Relaxed point defects in SrSe2Tl2 (R-3m)

Each is one defect in a periodic cell, named by the atoms that it adds and removes. Nearby atoms may have rearranged, and its site needn't be the most stable one. Unless it was free, the lattice is the bulk crystal's, which may come from another functional.

One Se vacancy (Se23Sr12Tl24), relaxed in r2SCAN:
59
Lattice="6.6358 -11.4935 0 2.2119 8.9394 9.6111 -6.6358 -19.1558 0" pbc="T T T"
Sr 0.022 -22.975 0.025
Sr -2.213 -19.155 0.045
Sr -4.423 -15.326 0.045
Sr 4.409 -15.334 0.022
Sr 2.197 -11.501 0.022
Sr 4.429 -7.662 0.052
Sr 2.215 -3.827 0.052
Sr -0.001 -0.001 0.064
Se -2.204 -24.259 1.838
Se 0.064 -20.419 1.81
Se 2.213 -16.654 1.778
Se -2.194 -16.592 1.825
Se 4.403 -12.783 1.833
Se -4.38 -12.722 1.81
Se -0.044 -12.744 1.778
Se 2.152 -8.936 1.812
Se -0.027 -5.162 1.812
Se -0.005 -28.086 1.863
Se -4.418 -20.442 1.863
Tl -0.432 -9.999 3.142
Tl -2.239 -6.868 3.142
Tl 2.647 -21.459 3.154
Tl 0.035 -25.488 3.513
Tl -2.148 -21.706 3.513
Tl -4.408 -17.869 3.53
Tl 0.031 -17.879 3.51
Tl 2.177 -14.068 3.472
Tl -2.196 -14.021 3.51
Tl 4.363 -10.215 3.515
Tl 2.182 -6.402 3.514
Tl -0.03 -2.607 3.515
Tl 4.38 -15.442 6.072
Tl 2.088 -11.473 6.072
Tl -0.05 -7.691 6.118
Tl 4.432 -7.637 6.117
Tl 2.237 -3.837 6.117
Tl 6.741 -3.77 6.12
Tl -0.016 -0.009 6.095
Tl 4.457 -0.009 6.145
Tl 2.221 3.864 6.145
Tl 2.201 -19.158 6.181
Tl 0.035 -15.305 6.158
Tl -2.22 -11.502 6.181
Se 4.418 -12.774 7.762
Se 6.637 -8.962 7.829
Se 2.19 -8.941 7.789
Se -0.013 -5.127 7.789
Se 4.431 -5.104 7.804
Se 2.193 -1.265 7.829
Se 4.449 2.568 7.824
Se 2.215 -16.594 7.872
Se 0.008 -12.772 7.872
Se -2.22 -8.944 7.88
Se 6.624 -1.282 7.878
Se 2.202 6.378 7.878
Sr 4.351 -10.2 9.492
Sr -0.023 -2.625 9.492
Sr 2.274 1.313 9.53
Sr 2.209 -6.387 9.605
